Relaxed structures: amorphous Al0.8B0.2O0.6N0.6 on GaN

The learned potential PET-MAD made the insulator by melting and quenching. DFT then relaxed each cell, the stacks only partly.

A periodic stack with two interfaces, and hydrogen caps where the channel is cut (Al52B13Ga120H18N163O42), relaxed in r2SCAN:
408
Lattice="9.5674 5.5237 0 -9.5674 5.5237 0 0 0 46.5822" pbc="T T T"
Ga 3.116 5.456 0.017
Ga 0.024 5.567 0.028
Ga -4.856 8.202 0.044
Ga 1.472 8.349 0.006
Ga -1.658 2.783 0.087
Ga -6.435 5.499 0.109
Ga -3.186 5.511 0.059
N 6.284 7.362 0.544
N -0.062 1.811 0.597
N 3.083 1.827 0.634
N 1.533 4.535 0.638
N -4.8 4.576 0.602
N 7.883 4.586 0.617
N -3.226 7.348 0.646
N 3.083 7.332 0.632
N 4.703 4.543 0.668
N -1.594 4.619 0.671
N -8.026 4.651 0.734
N -0.087 7.38 0.675
Ga 0.006 1.834 2.566
Ga 3.168 1.848 2.591
Ga -7.986 4.61 2.637
Ga -4.783 4.595 2.593
Ga -1.588 4.611 2.616
Ga 1.588 4.587 2.586
Ga 4.776 4.598 2.596
Ga 7.961 4.598 2.566
Ga -3.185 7.373 2.595
Ga -0.014 7.372 2.599
Ga 3.17 7.359 2.581
Ga 6.36 7.357 2.561
N 0 0 3.237
N -4.784 2.762 3.237
N -1.595 2.762 3.237
N 1.595 2.762 3.237
N 4.784 2.762 3.237
N -6.378 5.524 3.237
N -3.189 5.524 3.237
N 0 5.524 3.237
N 3.189 5.524 3.237
N 6.378 5.524 3.237
N -1.595 8.286 3.237
N 1.595 8.286 3.237
Ga 0 0 5.194
Ga -4.784 2.762 5.194
Ga -1.595 2.762 5.194
Ga 1.595 2.762 5.194
Ga 4.784 2.762 5.194
Ga -6.378 5.524 5.194
Ga -3.189 5.524 5.194
Ga 0 5.524 5.194
Ga 3.189 5.524 5.194
Ga 6.378 5.524 5.194
Ga -1.595 8.286 5.194
Ga 1.595 8.286 5.194
N -3.189 1.841 5.835
N 0 1.841 5.835
N 3.189 1.841 5.835
N -7.973 4.603 5.835
N -4.784 4.603 5.835
N -1.595 4.603 5.835
N 1.595 4.603 5.835
N 4.784 4.603 5.835
N 7.973 4.603 5.835
N -3.189 7.365 5.835
N 0 7.365 5.835
N 3.189 7.365 5.835
Ga -3.189 1.841 7.792
Ga 0 1.841 7.792
Ga 3.189 1.841 7.792
Ga -7.973 4.603 7.792
Ga -4.784 4.603 7.792
Ga -1.595 4.603 7.792
Ga 1.595 4.603 7.792
Ga 4.784 4.603 7.792
Ga 7.973 4.603 7.792
Ga -3.189 7.365 7.792
Ga 0 7.365 7.792
Ga 3.189 7.365 7.792
N 0 0 8.432
N -4.784 2.762 8.432
N -1.595 2.762 8.432
N 1.595 2.762 8.432
N 4.784 2.762 8.432
N -6.378 5.524 8.432
N -3.189 5.524 8.432
N 0 5.524 8.432
N 3.189 5.524 8.432
N 6.378 5.524 8.432
N -1.595 8.286 8.432
N 1.595 8.286 8.432
Ga 0 0 10.389
Ga -4.784 2.762 10.389
Ga -1.595 2.762 10.389
Ga 1.595 2.762 10.389
Ga 4.784 2.762 10.389
Ga -6.378 5.524 10.389
Ga -3.189 5.524 10.389
Ga 0 5.524 10.389
Ga 3.189 5.524 10.389
Ga 6.378 5.524 10.389
Ga -1.595 8.286 10.389
Ga 1.595 8.286 10.389
N -3.189 1.841 11.029
N 0 1.841 11.029
N 3.189 1.841 11.029
N -7.973 4.603 11.029
N -4.784 4.603 11.029
N -1.595 4.603 11.029
N 1.595 4.603 11.029
N 4.784 4.603 11.029
N 7.973 4.603 11.029
N -3.189 7.365 11.029
N 0 7.365 11.029
N 3.189 7.365 11.029
H -3.189 1.841 12.049
H 0 1.841 12.049
H 3.189 1.841 12.049
H -7.973 4.603 12.049
H -1.595 4.603 12.049
H 4.784 4.603 12.049
H -3.189 7.365 12.049
H 0 7.365 12.049
H 3.189 7.365 12.049
H -3.189 1.841 16.009
H 0 1.841 16.009
H 3.189 1.841 16.009
H -7.973 4.603 16.009
H -1.595 4.603 16.009
H 4.784 4.603 16.009
H -3.189 7.365 16.009
H 0 7.365 16.009
H 3.189 7.365 16.009
N -3.189 1.841 17.029
N 0 1.841 17.029
N 3.189 1.841 17.029
N -7.973 4.603 17.029
N -4.784 4.603 17.029
N -1.595 4.603 17.029
N 1.595 4.603 17.029
N 4.784 4.603 17.029
N 7.973 4.603 17.029
N -3.189 7.365 17.029
N 0 7.365 17.029
N 3.189 7.365 17.029
Ga 0 0 17.669
Ga -4.784 2.762 17.669
Ga -1.595 2.762 17.669
Ga 1.595 2.762 17.669
Ga 4.784 2.762 17.669
Ga -6.378 5.524 17.669
Ga -3.189 5.524 17.669
Ga 0 5.524 17.669
Ga 3.189 5.524 17.669
Ga 6.378 5.524 17.669
Ga -1.595 8.286 17.669
Ga 1.595 8.286 17.669
N 0 0 19.626
N -4.784 2.762 19.626
N -1.595 2.762 19.626
N 1.595 2.762 19.626
N 4.784 2.762 19.626
N -6.378 5.524 19.626
N -3.189 5.524 19.626
N 0 5.524 19.626
N 3.189 5.524 19.626
N 6.378 5.524 19.626
N -1.595 8.286 19.626
N 1.595 8.286 19.626
Ga -3.189 1.841 20.266
Ga 0 1.841 20.266
Ga 3.189 1.841 20.266
Ga -7.973 4.603 20.266
Ga -4.784 4.603 20.266
Ga -1.595 4.603 20.266
Ga 1.595 4.603 20.266
Ga 4.784 4.603 20.266
Ga 7.973 4.603 20.266
Ga -3.189 7.365 20.266
Ga 0 7.365 20.266
Ga 3.189 7.365 20.266
N -3.189 1.841 22.223
N 0 1.841 22.223
N 3.189 1.841 22.223
N -7.973 4.603 22.223
N -4.784 4.603 22.223
N -1.595 4.603 22.223
N 1.595 4.603 22.223
N 4.784 4.603 22.223
N 7.973 4.603 22.223
N -3.189 7.365 22.223
N 0 7.365 22.223
N 3.189 7.365 22.223
Ga 0 0 22.863
Ga -4.784 2.762 22.863
Ga -1.595 2.762 22.863
Ga 1.595 2.762 22.863
Ga 4.784 2.762 22.863
Ga -6.378 5.524 22.863
Ga -3.189 5.524 22.863
Ga 0 5.524 22.863
Ga 3.189 5.524 22.863
Ga 6.378 5.524 22.863
Ga -1.595 8.286 22.863
Ga 1.595 8.286 22.863
N 0 0 24.82
N -4.784 2.762 24.82
N -1.595 2.762 24.82
N 1.595 2.762 24.82
N 4.784 2.762 24.82
N -6.378 5.524 24.82
N -3.189 5.524 24.82
N 0 5.524 24.82
N 3.189 5.524 24.82
N 6.378 5.524 24.82
N -1.595 8.286 24.82
N 1.595 8.286 24.82
Ga 0.008 1.843 25.422
Ga -1.584 4.612 25.445
Ga -7.946 4.609 25.483
Ga -4.784 4.603 25.497
Ga 1.608 4.614 25.465
Ga 4.793 4.619 25.491
Ga -6.373 7.364 25.456
Ga -3.187 7.358 25.473
Ga -0.001 7.368 25.46
Ga 3.202 7.364 25.507
Ga 6.385 7.358 25.488
Ga -1.598 10.122 25.455
N 0.058 1.826 27.34
N -1.507 4.624 27.363
N 1.689 4.666 27.395
N -3.163 7.33 27.429
N -6.317 7.393 27.354
N 0.042 7.398 27.386
N -1.551 10.112 27.381
N -3.111 1.833 27.475
N -7.853 4.625 27.451
N -4.73 4.569 27.46
N 4.871 4.679 27.466
N 3.271 7.38 27.561
Ga -9.488 5.515 27.918
Ga -1.469 2.788 27.976
Ga 1.654 2.774 28.011
Ga 0.087 5.558 28.036
Ga -4.741 8.305 28.004
Ga 1.629 8.313 28.044
Ga -4.662 2.77 28.122
Ga -3.128 5.478 28.071
Ga -1.585 8.277 28.081
Ga 3.265 5.51 28.161
Ga 6.505 5.518 28.174
Ga -6.263 5.605 28.235
N 1.65 2.87 29.83
O 4.736 3.201 29.803
O -0.066 10.869 29.775
N -1.395 2.856 29.933
O 1.306 8.233 29.925
N -2.849 5.101 29.985
N 0.131 5.576 29.965
N -5.867 6.053 29.977
N -1.661 8.224 30.002
B -2.664 3.616 30.137
O 6.881 5.454 30.077
O 3.177 5.956 30.194
O -3.843 2.862 30.273
Al 3.235 2.256 30.445
Al 0.264 3.757 30.515
Al -1.48 6.366 30.529
Al -0.112 9.202 30.458
Al -1.217 1.008 30.552
Al 1.492 6.592 30.749
Al 6.128 3.699 30.904
Al -4.428 5.657 30.997
B 4.034 5.945 31.335
O 4.877 4.944 31.741
N -4.032 7.292 31.938
N -0.273 1.187 32.211
O 2.941 2.548 32.173
Al -4.012 2.756 32.237
O 0.142 9.764 32.161
O 0.321 3.871 32.296
O -4.829 4.427 32.255
N -1.673 6.342 32.34
N 3.98 7.064 32.315
B -8.985 5.578 32.447
B -2.677 7.341 32.391
N 1.522 6.863 32.526
O -2.392 8.791 32.542
O -2.314 3.349 32.65
B 2.699 7.652 32.794
Al 1.317 2.454 32.959
Al -1.17 4.69 33.034
O -7.758 5.811 32.987
O 6.25 6.751 33.242
Al -5.222 7.924 33.236
Al -6.214 4.873 33.302
Al -1.632 1.601 33.502
O 2.707 8.819 33.495
Al -0.982 9.216 33.465
Al 4.824 5.778 33.627
O 8.281 5.243 34.25
O -5.348 6.297 34.17
Al 0.76 6.59 34.159
N 4.431 3.999 34.322
O -0.448 7.953 34.517
N 2.041 2.819 34.65
N -0.455 5.242 34.683
O -0.98 2.374 34.861
B 3.152 3.641 35.002
B -4.263 5.841 34.968
O -3.211 6.652 35.268
O -4.366 4.539 35.357
B 8.035 5.095 35.625
N 1.783 7.154 35.61
Al -0.512 3.734 35.752
N 4.471 6.463 35.791
Al -1.604 6.164 35.89
Al 0.303 8.282 36.137
Al 4.965 4.582 36.194
N 6.776 5.617 36.211
B 3.082 7.148 36.211
Al 2.172 2.251 36.419
O 3.273 3.802 36.422
B 5.835 6.766 36.42
N -0.711 9.81 36.472
Al -3.544 4.055 36.816
N -1.774 4.626 36.947
N 0.437 2.663 37.157
O -6.463 6.616 37.239
O -0.799 7.214 37.175
N -3.246 2.278 37.325
O 3.184 7.842 37.396
O 5.807 3.859 37.634
Al 7.565 4.603 37.775
Al -1.457 2.028 38.021
B 0.793 3.643 38.018
O -4.33 4.823 38.3
O 8.705 5.949 38.557
N 0.762 4.702 38.746
Al -1.178 4.777 38.69
Al -5.59 6.162 38.664
Al -0.827 7.659 38.905
Al 2.554 8.036 38.96
O 0.807 8.807 38.951
Al 0.637 10.64 39.186
Al -3.757 3.4 39.319
Al 5.687 3.427 39.312
N -1.766 3.154 39.482
N -1.931 9.028 39.52
O -7.123 5.438 39.56
N -4.806 7.456 39.797
N 4.237 8.111 39.814
N -1.128 6.123 40.01
O 5.15 5.054 40.14
N 2.077 6.75 40.331
Al 0.813 5.403 40.412
Al 3.953 6.409 40.44
Al -1.021 9.389 41.132
N 0.295 10.822 41.069
N -3.502 4.089 41.186
Al -2.536 5.723 41.316
Al -1.735 3.252 41.358
Al -7.345 5.421 41.359
Al -5.027 3.156 41.571
O 1.247 4.175 41.57
Al -5.035 7.671 41.569
B -0.721 0.522 41.8
Al 1.678 7.844 41.782
Al 5.765 5.293 41.858
O -0.092 8.187 42.102
N 7.64 5.159 42.166
N 4.716 6.799 42.164
N -6.729 7.014 42.208
N 2.825 9.354 42.189
N -0.545 1.919 42.256
O -3.479 6.912 42.317
Al 1.34 2.69 42.371
O 4.835 3.81 42.401
O -1.386 4.753 42.402
N 1.917 6.852 43.262
Al 3.768 6.757 43.73
Al 0.067 7.728 43.949
Al 7.59 4.671 44.048
Al -0.378 1.861 44.147
Al -1.298 4.81 44.134
B 1.664 5.793 44.147
Al -6.535 7.017 44.092
Al -3.246 7.258 44.065
Al 2.688 9.354 44.093
Al 4.514 4.14 44.154
N 1.401 2.373 44.429
N -1.744 8.332 44.492
N 5.932 5.205 44.622
N 3.011 5.231 44.661
N 0.235 5.763 44.666
N -4.946 7.886 44.698
O 4.073 8.257 44.684
O -1.408 3.144 44.8
O -6.415 5.41 44.793
O -2.755 5.668 44.777
O 8.804 5.796 44.777
N 1.097 8.929 44.862
Ga 1.5 2.738 46.419
Ga 6.245 5.479 46.476
Ga -1.651 8.288 46.49
Ga 4.645 8.257 46.525
Ga -0.071 10.972 46.558

A periodic stack with two interfaces, and hydrogen caps where the channel is cut (Al52B13Ga120H18N163O42), relaxed in r2SCAN:
408
Lattice="9.5674 5.5237 0 -9.5674 5.5237 0 0 0 47.2078" pbc="T T T"
Ga 0.033 5.527 0.009
Ga 1.556 8.197 0.038
Ga -4.808 2.785 0.105
Ga 1.571 2.743 0.218
Ga 3.209 5.458 0.214
N -3.136 1.905 0.501
N -3.175 7.333 0.501
N -1.575 4.612 0.626
N 7.913 4.594 0.572
N 1.568 10.094 0.579
N -0.048 1.805 0.675
N 3.226 1.867 0.707
N -4.813 4.627 0.661
N 1.598 4.599 0.733
N 4.855 4.628 0.711
N 3.185 7.334 0.698
N -0.052 7.356 0.666
Ga -3.166 1.845 2.536
Ga 7.963 4.598 2.534
Ga -3.178 7.363 2.521
Ga -0.023 1.829 2.596
Ga -4.788 4.618 2.596
Ga -1.593 4.599 2.57
Ga 4.807 4.601 2.626
Ga -6.363 7.366 2.617
Ga -0.017 7.367 2.588
Ga 3.183 7.369 2.633
Ga 1.588 10.129 2.553
Ga 1.588 4.607 2.652
N 0 0 3.237
N -4.784 2.762 3.237
N -1.595 2.762 3.237
N 1.595 2.762 3.237
N 4.784 2.762 3.237
N -6.378 5.524 3.237
N -3.189 5.524 3.237
N 0 5.524 3.237
N 3.189 5.524 3.237
N 6.378 5.524 3.237
N -1.595 8.286 3.237
N 1.595 8.286 3.237
Ga 0 0 5.194
Ga -4.784 2.762 5.194
Ga -1.595 2.762 5.194
Ga 1.595 2.762 5.194
Ga 4.784 2.762 5.194
Ga -6.378 5.524 5.194
Ga -3.189 5.524 5.194
Ga 0 5.524 5.194
Ga 3.189 5.524 5.194
Ga 6.378 5.524 5.194
Ga -1.595 8.286 5.194
Ga 1.595 8.286 5.194
N -3.189 1.841 5.835
N 0 1.841 5.835
N 3.189 1.841 5.835
N -7.973 4.603 5.835
N -4.784 4.603 5.835
N -1.595 4.603 5.835
N 1.595 4.603 5.835
N 4.784 4.603 5.835
N 7.973 4.603 5.835
N -3.189 7.365 5.835
N 0 7.365 5.835
N 3.189 7.365 5.835
Ga -3.189 1.841 7.792
Ga 0 1.841 7.792
Ga 3.189 1.841 7.792
Ga -7.973 4.603 7.792
Ga -4.784 4.603 7.792
Ga -1.595 4.603 7.792
Ga 1.595 4.603 7.792
Ga 4.784 4.603 7.792
Ga 7.973 4.603 7.792
Ga -3.189 7.365 7.792
Ga 0 7.365 7.792
Ga 3.189 7.365 7.792
N 0 0 8.432
N -4.784 2.762 8.432
N -1.595 2.762 8.432
N 1.595 2.762 8.432
N 4.784 2.762 8.432
N -6.378 5.524 8.432
N -3.189 5.524 8.432
N 0 5.524 8.432
N 3.189 5.524 8.432
N 6.378 5.524 8.432
N -1.595 8.286 8.432
N 1.595 8.286 8.432
Ga 0 0 10.389
Ga -4.784 2.762 10.389
Ga -1.595 2.762 10.389
Ga 1.595 2.762 10.389
Ga 4.784 2.762 10.389
Ga -6.378 5.524 10.389
Ga -3.189 5.524 10.389
Ga 0 5.524 10.389
Ga 3.189 5.524 10.389
Ga 6.378 5.524 10.389
Ga -1.595 8.286 10.389
Ga 1.595 8.286 10.389
N -3.189 1.841 11.029
N 0 1.841 11.029
N 3.189 1.841 11.029
N -7.973 4.603 11.029
N -4.784 4.603 11.029
N -1.595 4.603 11.029
N 1.595 4.603 11.029
N 4.784 4.603 11.029
N 7.973 4.603 11.029
N -3.189 7.365 11.029
N 0 7.365 11.029
N 3.189 7.365 11.029
H -3.189 1.841 12.049
H 0 1.841 12.049
H 3.189 1.841 12.049
H -7.973 4.603 12.049
H -1.595 4.603 12.049
H 4.784 4.603 12.049
H -3.189 7.365 12.049
H 0 7.365 12.049
H 3.189 7.365 12.049
H -3.189 1.841 16.009
H 0 1.841 16.009
H 3.189 1.841 16.009
H -7.973 4.603 16.009
H -1.595 4.603 16.009
H 4.784 4.603 16.009
H -3.189 7.365 16.009
H 0 7.365 16.009
H 3.189 7.365 16.009
N -3.189 1.841 17.029
N 0 1.841 17.029
N 3.189 1.841 17.029
N -7.973 4.603 17.029
N -4.784 4.603 17.029
N -1.595 4.603 17.029
N 1.595 4.603 17.029
N 4.784 4.603 17.029
N 7.973 4.603 17.029
N -3.189 7.365 17.029
N 0 7.365 17.029
N 3.189 7.365 17.029
Ga 0 0 17.669
Ga -4.784 2.762 17.669
Ga -1.595 2.762 17.669
Ga 1.595 2.762 17.669
Ga 4.784 2.762 17.669
Ga -6.378 5.524 17.669
Ga -3.189 5.524 17.669
Ga 0 5.524 17.669
Ga 3.189 5.524 17.669
Ga 6.378 5.524 17.669
Ga -1.595 8.286 17.669
Ga 1.595 8.286 17.669
N 0 0 19.626
N -4.784 2.762 19.626
N -1.595 2.762 19.626
N 1.595 2.762 19.626
N 4.784 2.762 19.626
N -6.378 5.524 19.626
N -3.189 5.524 19.626
N 0 5.524 19.626
N 3.189 5.524 19.626
N 6.378 5.524 19.626
N -1.595 8.286 19.626
N 1.595 8.286 19.626
Ga -3.189 1.841 20.266
Ga 0 1.841 20.266
Ga 3.189 1.841 20.266
Ga -7.973 4.603 20.266
Ga -4.784 4.603 20.266
Ga -1.595 4.603 20.266
Ga 1.595 4.603 20.266
Ga 4.784 4.603 20.266
Ga 7.973 4.603 20.266
Ga -3.189 7.365 20.266
Ga 0 7.365 20.266
Ga 3.189 7.365 20.266
N -3.189 1.841 22.223
N 0 1.841 22.223
N 3.189 1.841 22.223
N -7.973 4.603 22.223
N -4.784 4.603 22.223
N -1.595 4.603 22.223
N 1.595 4.603 22.223
N 4.784 4.603 22.223
N 7.973 4.603 22.223
N -3.189 7.365 22.223
N 0 7.365 22.223
N 3.189 7.365 22.223
Ga 0 0 22.863
Ga -4.784 2.762 22.863
Ga -1.595 2.762 22.863
Ga 1.595 2.762 22.863
Ga 4.784 2.762 22.863
Ga -6.378 5.524 22.863
Ga -3.189 5.524 22.863
Ga 0 5.524 22.863
Ga 3.189 5.524 22.863
Ga 6.378 5.524 22.863
Ga -1.595 8.286 22.863
Ga 1.595 8.286 22.863
N 0 0 24.82
N -4.784 2.762 24.82
N -1.595 2.762 24.82
N 1.595 2.762 24.82
N 4.784 2.762 24.82
N -6.378 5.524 24.82
N -3.189 5.524 24.82
N 0 5.524 24.82
N 3.189 5.524 24.82
N 6.378 5.524 24.82
N -1.595 8.286 24.82
N 1.595 8.286 24.82
Ga 3.186 1.868 25.425
Ga -4.762 4.61 25.398
Ga 3.192 7.356 25.444
Ga 6.384 7.358 25.437
Ga 1.574 10.109 25.435
Ga 0.007 1.835 25.469
Ga -1.6 4.611 25.491
Ga 1.583 4.602 25.478
Ga 4.786 4.596 25.453
Ga 7.97 4.614 25.529
Ga -3.181 7.382 25.491
Ga -0.007 7.363 25.506
N -4.756 4.665 27.342
N 0.012 1.81 27.413
N 3.164 1.846 27.376
N 1.549 4.58 27.422
N 4.782 4.551 27.37
N 3.249 7.322 27.376
N -3.15 7.438 27.438
N 6.38 7.359 27.364
N 1.595 10.071 27.421
N -1.647 4.612 27.466
N 0.005 7.371 27.476
N 7.974 4.682 27.553
Ga -6.383 5.524 27.704
Ga -4.746 2.789 27.93
Ga -1.615 2.722 27.996
Ga 3.198 5.451 28.009
Ga 1.577 2.729 28.116
Ga -0.036 5.507 28.129
Ga -3.218 5.625 28.114
Ga 6.275 5.554 28.109
Ga 1.688 8.199 28.083
Ga -4.791 8.275 28.107
Ga -9.502 5.553 28.167
Ga -1.572 8.36 28.195
O -4.743 3.27 29.682
O -1.469 2.587 29.823
O 5.63 5.942 29.805
N 3.169 5.321 29.915
N 1.491 2.698 30.024
O -8.813 5.366 30.027
N -5.076 8.066 29.959
N 1.854 8.053 30.007
N -0.094 5.442 30.12
N -3.364 5.974 30.059
N -1.326 8.425 30.148
B 4.419 6.008 30.472
Al 0.411 9.15 30.542
Al -0.126 3.546 30.6
Al 1.647 6.251 30.605
B -4.376 7.041 30.608
Al 3.042 3.566 30.685
Al -1.593 6.571 30.746
Al -3.911 4.332 30.872
Al 3.545 8.373 30.924
O 7.86 5.269 30.957
B -2.066 9.476 31.125
Al 1.105 1.247 31.223
Al -2.052 1.52 31.4
O -5.568 4.453 31.599
N 4.265 6.836 31.609
O -2.886 3.274 31.81
O -0.297 2.241 31.929
O -4.618 6.91 31.997
O -2.854 8.982 32.088
O 0.505 8.874 32.222
O 2.318 3.964 32.25
O 1.562 6.233 32.379
O -1.98 6.444 32.427
B 1.407 4.83 32.814
Al -5.784 5.768 32.8
N -7.637 6.195 32.817
Al 5.141 6.619 33.243
N 7.107 6.889 33.244
Al -3.323 7.633 33.166
B -2.957 2.941 33.339
Al 1.209 10.057 33.332
N 0.226 4.572 33.496
Al 1.141 7.585 33.45
Al -0.591 2.972 33.725
O -4.303 2.797 33.789
Al -1.283 5.721 33.938
O -2.112 3.882 34.027
N 2.402 8.791 33.997
N -5.054 5.462 34.365
O 4.516 5.554 34.382
O -0.253 7.194 34.428
Al 8.248 5.781 34.483
O -4.548 8.276 34.461
Al -5.456 3.708 34.732
N 0.015 9.959 34.697
Al 1.689 1.338 34.763
O 7.117 4.401 34.804
O -2.602 6.878 34.822
N -0.161 1.715 34.967
Al 5.39 4.356 35.213
Al -1.215 8.613 35.212
Al -4.39 6.748 35.407
Al 1.628 9.334 35.689
O 2.108 2.706 35.865
O -7.486 5.552 35.859
N -5.834 3.474 36.456
Al 0.353 2.492 36.615
O 1.246 7.903 36.689
O -5.327 6.694 36.989
O -1.307 8.75 37.032
N 5.628 4.41 37.068
Al -6.221 5.11 37.117
Al 2.883 2.336 37.48
N -0.692 3.599 37.542
B -0.9 4.893 37.734
Al 2.781 8.043 37.682
B 4.65 4.124 37.93
Al -0.093 7.741 37.855
Al 7.24 4.305 38.059
N 1.213 1.804 38.153
N -0.943 6.147 38.155
O 8.434 5.732 38.317
N -7.397 4.478 38.366
N 3.616 3.619 38.597
O 3.394 6.782 38.696
Al -8.815 5.655 38.759
Al 0.448 3.136 39.301
O 6.031 7.482 39.283
Al -1.949 1.42 39.391
O 1.15 4.811 39.393
N 0.709 7.86 39.508
O 6.689 3.971 39.66
Al 0.13 6.178 39.737
Al 4.49 7.216 39.953
Al 1.88 9.175 39.98
Al 2.667 4.194 40.085
O -1.013 2.727 40.217
O 0.744 10.586 40.476
O 1.632 2.805 40.666
N 3.634 8.696 40.803
O -3.232 5.148 40.932
O 7.767 6.09 40.991
Al 6.643 4.714 41.219
O -0.828 5.713 41.186
B -2.186 5.576 41.63
Al -4.378 4.03 41.661
N 5.152 5.847 41.66
N 2.863 4.764 41.828
Al -1.474 2.17 41.862
Al -0.183 10.589 42.002
B 3.769 5.753 42.199
Al 1.687 3.39 42.342
Al 2.908 8.66 42.525
N -1.758 9.503 42.632
N -3.026 2.876 42.748
B -0.401 5.636 42.722
O -0.414 1.189 42.869
N 1.369 9.776 43.018
N 0.064 4.224 43.127
N -5.449 4.55 43.062
N -2.026 5.81 43.069
Al 5.525 6.88 43.202
N 3.615 6.986 43.168
N 2.153 1.88 43.334
N 0.252 6.859 43.281
Al -6.946 5.634 43.41
Al -1.465 7.689 43.437
Al -2.283 4.119 44.015
Al 7.638 4.656 44.447
Al 0.339 1.677 44.454
B -0.066 4.252 44.624
B 0.64 6.659 44.643
Al 0.525 9.287 44.614
Al -5.005 4.58 44.82
Al 3.12 2.18 44.88
N 5.984 5.479 44.911
Al 3.179 7.164 44.905
N -0.971 3.146 45.106
N -1.333 8.524 45.115
B 4.727 4.692 45.177
N 9.367 5.483 45.197
N 4.524 3.289 45.326
N -6.223 5.848 45.31
N 1.469 7.772 45.327
O -3.33 4.784 45.36
N 0.284 5.442 45.352
O 4.291 8.434 45.488
O 1.54 2.535 45.634
O 3.601 5.562 45.554
Ga -1.472 2.844 47.004
Ga -1.576 8.277 47.003
Ga 9.513 5.516 47.112
Ga 6.362 5.586 47.107
Ga 4.801 2.806 47.166
Ga -3.186 5.451 47.176
Ga -6.425 5.581 47.177
